Relaxed structures from a DFT study of Mo(CH2CHCH2)(CH2CHCH) adsorbed on Mo(110)

They can include metastable forms and reference structures, such as a clean host or a free molecule. Learned potentials proposed many of the starting structures, and made any amorphous part.

A slab (C6H9Mo65), relaxed in rev-vdW-DF2 with the first 32 atoms held:
80
Lattice="10.9074 0 0 -3.6358 10.2836 0 0 0 25" pbc="T T F"
Mo 0 0 6
Mo 2.727 0 6
Mo 5.454 0 6
Mo 8.181 0 6
Mo -0.909 2.571 6
Mo 1.818 2.571 6
Mo 4.545 2.571 6
Mo 7.272 2.571 6
Mo -1.818 5.142 6
Mo 0.909 5.142 6
Mo 3.636 5.142 6
Mo 6.363 5.142 6
Mo -2.727 7.713 6
Mo 0 7.713 6
Mo 2.727 7.713 6
Mo 5.454 7.713 6
Mo 0.909 1.285 8.226
Mo 3.636 1.285 8.226
Mo 6.363 1.285 8.226
Mo 9.089 1.285 8.226
Mo 0 3.856 8.226
Mo 2.727 3.856 8.226
Mo 5.454 3.856 8.226
Mo 8.181 3.856 8.226
Mo -0.909 6.427 8.226
Mo 1.818 6.427 8.226
Mo 4.545 6.427 8.226
Mo 7.272 6.427 8.226
Mo -1.818 8.998 8.226
Mo 0.909 8.998 8.226
Mo 3.636 8.998 8.226
Mo 6.363 8.998 8.226
Mo 7.293 2.59 10.437
Mo 0.903 5.127 10.449
Mo 2.714 0.005 10.465
Mo 5.447 0 10.459
Mo 8.19 0.013 10.466
Mo -0.901 2.566 10.478
Mo 1.826 2.566 10.456
Mo 4.556 2.569 10.467
Mo 6.359 5.144 10.457
Mo 9.08 5.146 10.461
Mo 3.622 5.157 10.466
Mo -2.726 7.708 10.463
Mo 0.008 7.674 10.463
Mo 2.734 7.718 10.467
Mo 5.454 7.712 10.47
Mo 7.256 10.281 10.45
Mo 0.922 1.313 12.644
Mo 9.105 1.276 12.635
Mo 2.73 3.835 12.64
Mo -0.041 3.869 12.563
Mo 5.465 3.862 12.602
Mo 8.17 3.851 12.585
Mo 4.621 6.375 12.605
Mo 7.285 6.423 12.621
Mo -1.84 8.993 12.588
Mo 0.862 9.005 12.599
Mo 6.341 8.999 12.609
Mo 3.608 1.275 12.736
Mo 6.374 1.286 12.658
Mo -0.903 6.493 12.653
Mo 3.656 8.933 12.654
Mo 1.834 6.368 12.756
C 2.14 8.193 14.289
C 2.445 2.159 14.436
Mo 5.295 0.133 14.54
C 0.439 6.329 14.632
H 3.224 8.394 14.633
H 1.379 1.835 14.668
H -0.446 7.042 14.685
H 2.505 3.244 14.751
C 1.729 6.939 14.904
C 3.382 1.301 15.213
H 0.253 5.413 15.206
H 2.878 0.404 15.601
H 2.399 6.445 15.615
H 4.949 2.726 15.761
C 4.575 1.708 15.904
H 4.73 1.302 16.915

A slab (C6H9Mo65), relaxed in rev-vdW-DF2 with the first 32 atoms held:
80
Lattice="10.9074 0 0 -3.6358 10.2836 0 0 0 25" pbc="T T F"
Mo 0 0 6
Mo 2.727 0 6
Mo 5.454 0 6
Mo 8.181 0 6
Mo -0.909 2.571 6
Mo 1.818 2.571 6
Mo 4.545 2.571 6
Mo 7.272 2.571 6
Mo -1.818 5.142 6
Mo 0.909 5.142 6
Mo 3.636 5.142 6
Mo 6.363 5.142 6
Mo -2.727 7.713 6
Mo 0 7.713 6
Mo 2.727 7.713 6
Mo 5.454 7.713 6
Mo 0.909 1.285 8.226
Mo 3.636 1.285 8.226
Mo 6.363 1.285 8.226
Mo 9.089 1.285 8.226
Mo 0 3.856 8.226
Mo 2.727 3.856 8.226
Mo 5.454 3.856 8.226
Mo 8.181 3.856 8.226
Mo -0.909 6.427 8.226
Mo 1.818 6.427 8.226
Mo 4.545 6.427 8.226
Mo 7.272 6.427 8.226
Mo -1.818 8.998 8.226
Mo 0.909 8.998 8.226
Mo 3.636 8.998 8.226
Mo 6.363 8.998 8.226
Mo -2.708 7.725 10.438
Mo 2.715 7.706 10.441
Mo 1.801 10.257 10.446
Mo 2.719 0.001 10.475
Mo 8.165 0.009 10.481
Mo 10.893 0.014 10.461
Mo -0.906 2.579 10.451
Mo 1.815 2.57 10.46
Mo 4.533 2.561 10.462
Mo 7.285 2.566 10.47
Mo 0.907 5.146 10.468
Mo 3.635 5.146 10.464
Mo 6.358 5.136 10.452
Mo -1.821 5.177 10.47
Mo 0.007 7.711 10.464
Mo 5.461 7.711 10.478
Mo 0.897 1.296 12.611
Mo 3.617 1.31 12.63
Mo 0.016 3.829 12.606
Mo 8.239 3.833 12.591
Mo 2.747 3.864 12.611
Mo -0.913 6.369 12.647
Mo 1.805 6.442 12.613
Mo 4.473 6.465 12.575
Mo -1.823 9.024 12.583
Mo 0.924 9.016 12.59
Mo 6.412 8.97 12.601
Mo 6.299 1.324 12.672
Mo 5.433 3.931 12.654
Mo 7.268 6.467 12.749
Mo 3.623 9.046 12.652
Mo 9.1 1.235 12.796
C 6.956 4.671 14.289
C 5.186 9.768 14.365
Mo 7.375 2.505 14.555
H 5.87 4.468 14.635
C -2.242 6.528 14.626
H -1.364 5.806 14.684
H 6.048 9.104 14.697
H 4.242 9.19 14.652
C 7.371 5.93 14.897
C 8.847 0.749 15.165
H -2.05 7.446 15.193
H 9.847 1.079 15.471
H 6.707 6.419 15.617
C 7.76 1.052 16.083
H 6.966 0.307 16.21
H 8.038 1.582 17.004

A slab (C6H9Mo65), relaxed in rev-vdW-DF2 with the first 32 atoms held:
80
Lattice="10.9074 0 0 -3.6358 10.2836 0 0 0 25" pbc="T T F"
Mo 0 0 6
Mo 2.727 0 6
Mo 5.454 0 6
Mo 8.181 0 6
Mo -0.909 2.571 6
Mo 1.818 2.571 6
Mo 4.545 2.571 6
Mo 7.272 2.571 6
Mo -1.818 5.142 6
Mo 0.909 5.142 6
Mo 3.636 5.142 6
Mo 6.363 5.142 6
Mo -2.727 7.713 6
Mo 0 7.713 6
Mo 2.727 7.713 6
Mo 5.454 7.713 6
Mo 0.909 1.285 8.226
Mo 3.636 1.285 8.226
Mo 6.363 1.285 8.226
Mo 9.089 1.285 8.226
Mo 0 3.856 8.226
Mo 2.727 3.856 8.226
Mo 5.454 3.856 8.226
Mo 8.181 3.856 8.226
Mo -0.909 6.427 8.226
Mo 1.818 6.427 8.226
Mo 4.545 6.427 8.226
Mo 7.272 6.427 8.226
Mo -1.818 8.998 8.226
Mo 0.909 8.998 8.226
Mo 3.636 8.998 8.226
Mo 6.363 8.998 8.226
Mo 2.712 0.023 10.444
Mo 4.561 2.592 10.449
Mo 6.356 5.12 10.444
Mo 9.078 5.127 10.444
Mo 0.004 7.703 10.445
Mo 2.728 7.71 10.448
Mo 8.17 7.682 10.449
Mo 10.895 0.004 10.45
Mo -0.895 2.561 10.473
Mo 1.829 2.577 10.488
Mo 7.278 2.561 10.466
Mo 0.9 5.144 10.483
Mo 3.645 5.149 10.458
Mo 5.462 7.704 10.486
Mo 1.825 10.278 10.476
Mo 4.558 10.279 10.472
Mo -1.837 9.042 12.492
Mo 6.392 1.274 12.632
Mo 9.113 1.273 12.615
Mo 5.449 3.842 12.59
Mo 8.182 3.85 12.598
Mo -0.083 3.921 12.623
Mo 4.508 6.41 12.589
Mo 1.818 6.457 12.574
Mo 0.964 8.978 12.631
Mo 3.632 8.989 12.619
Mo 3.7 1.242 12.687
Mo 2.753 3.797 12.655
Mo -0.95 6.466 12.724
Mo 7.315 6.463 12.667
Mo 6.337 8.999 12.681
Mo 0.913 1.352 12.787
C 1.191 3.094 14.356
C -1.125 8.069 14.4
Mo 2.569 0.022 14.533
H 2.13 3.682 14.645
C 7.218 7.6 14.57
H 0.327 3.76 14.688
C -2.263 7.184 14.691
H 7.059 8.704 14.746
H -0.187 7.789 14.926
C 1.167 1.841 15.17
H 6.545 7.048 15.241
H -2.088 6.365 15.402
H 0.168 1.525 15.493
C 2.264 1.506 16.062
H 3.092 2.217 16.156
H 1.989 0.998 16.996

A slab (C6H9Mo65), relaxed in rev-vdW-DF2 with the first 32 atoms held:
80
Lattice="10.9074 0 0 -3.6358 10.2836 0 0 0 25" pbc="T T F"
Mo 0 0 6
Mo 2.727 0 6
Mo 5.454 0 6
Mo 8.181 0 6
Mo -0.909 2.571 6
Mo 1.818 2.571 6
Mo 4.545 2.571 6
Mo 7.272 2.571 6
Mo -1.818 5.142 6
Mo 0.909 5.142 6
Mo 3.636 5.142 6
Mo 6.363 5.142 6
Mo -2.727 7.713 6
Mo 0 7.713 6
Mo 2.727 7.713 6
Mo 5.454 7.713 6
Mo 0.909 1.285 8.226
Mo 3.636 1.285 8.226
Mo 6.363 1.285 8.226
Mo 9.089 1.285 8.226
Mo 0 3.856 8.226
Mo 2.727 3.856 8.226
Mo 5.454 3.856 8.226
Mo 8.181 3.856 8.226
Mo -0.909 6.427 8.226
Mo 1.818 6.427 8.226
Mo 4.545 6.427 8.226
Mo 7.272 6.427 8.226
Mo -1.818 8.998 8.226
Mo 0.909 8.998 8.226
Mo 3.636 8.998 8.226
Mo 6.363 8.998 8.226
Mo 4.552 2.571 10.448
Mo 1.819 10.247 10.43
Mo -0.909 10.282 10.447
Mo 4.531 10.274 10.447
Mo -0.902 2.6 10.466
Mo 1.829 2.569 10.46
Mo 7.304 2.579 10.468
Mo 0.91 5.128 10.476
Mo 3.634 5.138 10.452
Mo 6.369 5.135 10.466
Mo -1.804 5.151 10.453
Mo -2.725 7.716 10.462
Mo 0.006 7.702 10.473
Mo 2.729 7.68 10.469
Mo 5.449 7.721 10.48
Mo -3.628 10.277 10.468
Mo 1.007 1.236 12.622
Mo 3.632 1.268 12.599
Mo 2.751 3.849 12.621
Mo 0.007 3.885 12.601
Mo 5.419 3.876 12.613
Mo -0.909 6.417 12.613
Mo 4.65 6.404 12.637
Mo 7.341 6.382 12.604
Mo 1.844 6.467 12.637
Mo -1.81 8.97 12.623
Mo 0.896 9.026 12.6
Mo 9.181 1.226 12.652
Mo 6.282 1.303 12.657
Mo 6.392 8.968 12.674
Mo 8.161 3.884 12.756
Mo 3.667 9.026 12.752
H 1.296 2.961 13.711
C 6.641 2.832 14.287
C 9.141 2.558 14.41
C 2.2 8.182 14.405
C 4.701 7.978 14.489
Mo 7.667 0.816 14.596
H 4.568 6.866 14.712
H 2.119 7.091 14.717
H 5.782 3.235 14.874
H 1.326 8.718 14.85
C 3.504 8.784 14.896
H -0.886 2.74 15.04
C 7.914 3.098 14.953
H 5.644 8.3 14.979
H 7.923 3.663 15.893
H 3.491 9.21 15.931

A slab (C6H9Mo65), relaxed in rev-vdW-DF2 with the first 32 atoms held:
80
Lattice="10.9074 0 0 -3.6358 10.2836 0 0 0 25" pbc="T T F"
Mo 0 0 6
Mo 2.727 0 6
Mo 5.454 0 6
Mo 8.181 0 6
Mo -0.909 2.571 6
Mo 1.818 2.571 6
Mo 4.545 2.571 6
Mo 7.272 2.571 6
Mo -1.818 5.142 6
Mo 0.909 5.142 6
Mo 3.636 5.142 6
Mo 6.363 5.142 6
Mo -2.727 7.713 6
Mo 0 7.713 6
Mo 2.727 7.713 6
Mo 5.454 7.713 6
Mo 0.909 1.285 8.226
Mo 3.636 1.285 8.226
Mo 6.363 1.285 8.226
Mo 9.089 1.285 8.226
Mo 0 3.856 8.226
Mo 2.727 3.856 8.226
Mo 5.454 3.856 8.226
Mo 8.181 3.856 8.226
Mo -0.909 6.427 8.226
Mo 1.818 6.427 8.226
Mo 4.545 6.427 8.226
Mo 7.272 6.427 8.226
Mo -1.818 8.998 8.226
Mo 0.909 8.998 8.226
Mo 3.636 8.998 8.226
Mo 6.363 8.998 8.226
Mo 10.885 0.001 10.444
Mo 1.82 2.554 10.448
Mo 0.931 5.155 10.433
Mo 3.653 5.167 10.428
Mo 4.523 10.277 10.45
Mo 5.462 0.01 10.466
Mo -0.896 2.567 10.488
Mo 4.555 2.602 10.452
Mo 7.286 2.566 10.488
Mo -1.806 5.126 10.491
Mo 6.384 5.13 10.483
Mo -0.009 7.694 10.45
Mo 2.717 7.73 10.47
Mo 5.458 7.717 10.458
Mo 8.171 7.704 10.456
Mo -0.919 10.259 10.455
Mo 9.071 1.242 12.605
Mo 3.641 1.263 12.611
Mo 2.714 3.918 12.629
Mo 5.463 3.85 12.629
Mo -0.876 6.444 12.589
Mo 1.841 6.435 12.627
Mo 4.533 6.426 12.589
Mo 7.274 6.426 12.603
Mo 3.698 8.974 12.605
Mo 6.383 8.983 12.605
Mo -1.871 9.074 12.595
Mo 6.359 1.246 12.67
Mo -0.025 3.889 12.67
Mo 8.171 3.904 12.71
Mo 0.955 8.907 12.736
Mo 0.913 1.325 12.799
C 4.642 0.382 14.326
C -0.623 2.081 14.469
Mo 2.815 2.405 14.506
C -1.124 3.493 14.547
C -0.541 8.675 14.526
H -1.487 9.312 14.611
H 9.458 1.319 14.671
H 5.581 0.795 14.793
H 8.671 3.504 14.772
C 0.667 9.398 14.912
C 0.664 1.649 15.062
H -0.685 7.732 15.073
H -0.659 4.14 15.309
H 0.624 0.689 15.594
H 1.054 2.456 15.748
H 1.326 8.945 15.661
